Relaxed point defects in MgP2Si7 (I-4m2)

Each is one defect in a periodic cell, named by the atoms that it adds and removes. Nearby atoms may have rearranged, and its site needn't be the most stable one. Unless it was free, the lattice is the bulk crystal's, which may come from another functional.

One Mg vacancy (Mg8P18Si63), relaxed in r2SCAN:
89
Lattice="11.4857 0 0 0 11.4857 0 -17.2286 -17.2286 13.9966" pbc="T T T"
Mg 0 3.691 0.026
Mg 3.815 3.815 0
Mg 7.671 3.815 0
Mg 3.815 7.671 0
Mg 7.671 7.671 0
Mg 0 7.794 0.026
P 3.812 -1.901 1.623
P 7.674 -1.901 1.623
P 0 -1.677 1.584
P 0 1.677 1.584
P 3.812 1.901 1.623
P 7.674 1.901 1.623
P 0 5.743 1.578
P 3.826 5.743 1.612
P 7.659 5.743 1.612
Si -1.872 -1.894 2.89
Si 1.872 -1.894 2.89
Si 5.743 -1.902 2.894
Si -1.872 1.894 2.89
Si 1.872 1.894 2.89
Si 5.743 1.902 2.894
Si -1.905 5.743 2.893
Si 1.905 5.743 2.893
Si 5.743 5.743 2.902
Si -1.902 -3.821 4.254
Si 1.902 -3.821 4.254
Si 5.743 -3.821 4.256
Si -1.917 0 4.288
Si 1.917 0 4.288
Si 5.743 0 4.273
Si -1.902 3.821 4.254
Si 1.902 3.821 4.254
Si 5.743 3.821 4.256
Si -3.823 -3.824 5.616
Si 0 -3.826 5.633
Si 3.823 -3.824 5.616
Si -3.829 0 5.639
Si 0 0 5.646
Si 3.829 0 5.639
Si -3.823 3.824 5.616
Si 0 3.826 5.633
Si 3.823 3.824 5.616
Si -7.66 -5.743 6.982
Si -3.825 -5.743 6.982
Si 0 -5.743 6.998
Si -7.66 -1.917 6.998
Si -3.825 -1.917 6.998
Si 0 -1.918 7.015
Si -7.66 1.917 6.998
Si -3.825 1.917 6.998
Si 0 1.918 7.015
Si -9.567 -9.566 8.38
Si -5.743 -9.571 8.357
Si -1.919 -9.566 8.38
Si -9.569 -5.743 8.364
Si -5.743 -5.743 8.351
Si -1.917 -5.743 8.364
Si -9.567 -1.92 8.38
Si -5.743 -1.914 8.357
Si -1.919 -1.92 8.38
Si -9.564 -11.486 9.741
Si -5.743 -11.486 9.723
Si -1.922 -11.486 9.741
Si -5.743 -7.66 9.709
Si -9.563 -7.645 9.742
Si -1.922 -7.645 9.742
Si -9.563 -3.841 9.742
Si -5.743 -3.826 9.709
Si -1.922 -3.841 9.742
Si -11.486 -11.486 11.095
Si -7.645 -11.486 11.102
Si -3.84 -11.486 11.102
Si -11.486 -7.648 11.103
Si -7.637 -7.614 11.106
Si -3.848 -7.614 11.106
Si -7.637 -3.871 11.106
Si -3.848 -3.871 11.106
Si -11.486 -3.838 11.103
P -11.486 -13.402 12.384
P -7.644 -13.417 12.374
P -3.842 -13.417 12.374
P -11.486 -9.569 12.384
P -7.644 -9.555 12.374
P -3.842 -9.555 12.374
P -11.486 -5.743 12.419
P -7.42 -5.743 12.413
P -4.066 -5.743 12.413
Mg -13.537 -5.743 13.971
Mg -9.434 -5.743 13.971
